Relaxed crystal structures

Sr3LaMnCrO8 (Amm2), relaxed in r2SCAN+U:
{"group": "Amm2", "cell": {"a": 5.405, "b": 5.415, "c": 12.484}, "sites": [["Sr", "2a", 0, 0, 0], ["Sr", "2a", 0, 0, 0.2856], ["Sr", "2b", 0.5, 0, 0.4975], ["La", "2b", 0.5, 0, 0.7831], ["Mn", "2a", 0, 0, 0.6396], ["Cr", "2b", 0.5, 0, 0.1398], ["O", "2a", 0, 0, 0.4859], ["O", "2a", 0, 0, 0.8005], ["O", "2b", 0.5, 0, 0.3014], ["O", "2b", 0.5, 0, 0.9735], ["O", "8f", 0.2476, 0.2423, 0.6437]]}

Ba2MnSi2O7 (P-421m), relaxed in r2SCAN+U:
{"group": "P-42_1m", "cell": {"a": 8.354, "c": 5.385}, "sites": [["Ba", "4e", 0.1655, 0.6655, 0.4902], ["Mn", "2a", 0, 0, 0], ["Si", "4e", 0.3652, 0.8652, 0.047], ["O", "2c", 0, 0.5, 0.86], ["O", "4e", 0.3603, 0.8603, 0.7492], ["O", "8f", 0.0768, 0.2006, 0.8158]]}

BaMnO2I (Cmcm), relaxed in r2SCAN+U:
{"group": "Cmcm", "cell": {"a": 6.138, "b": 14.198, "c": 5.565}, "sites": [["Ba", "4c", 0, 0.1064, 0.25], ["Mn", "4c", 0, 0.495, 0.25], ["O", "8e", 0.29, 0, 0], ["I", "4c", 0, 0.735, 0.25]]}

SrLaMnTaO6 (Pc), relaxed in r2SCAN+U:
{"group": "Pc", "cell": {"a": 5.681, "b": 5.791, "c": 9.863, "beta": 125.13}, "sites": [["Sr", "2a", 0, 0.2137, 0], ["La", "2a", 0.4795, 0.2973, 0.4973], ["Mn", "2a", 0.2414, 0.2456, 0.7498], ["Ta", "2a", 0.7424, 0.2467, 0.2502], ["O", "2a", 0.075, 0.0564, 0.2977], ["O", "2a", 0.4303, 0.4508, 0.2131], ["O", "2a", 0.5088, 0.038, 0.7021], ["O", "2a", 0.5799, 0.2794, 0.0124], ["O", "2a", 0.8865, 0.2252, 0.4893], ["O", "2a", 0.9932, 0.4799, 0.7975]]}
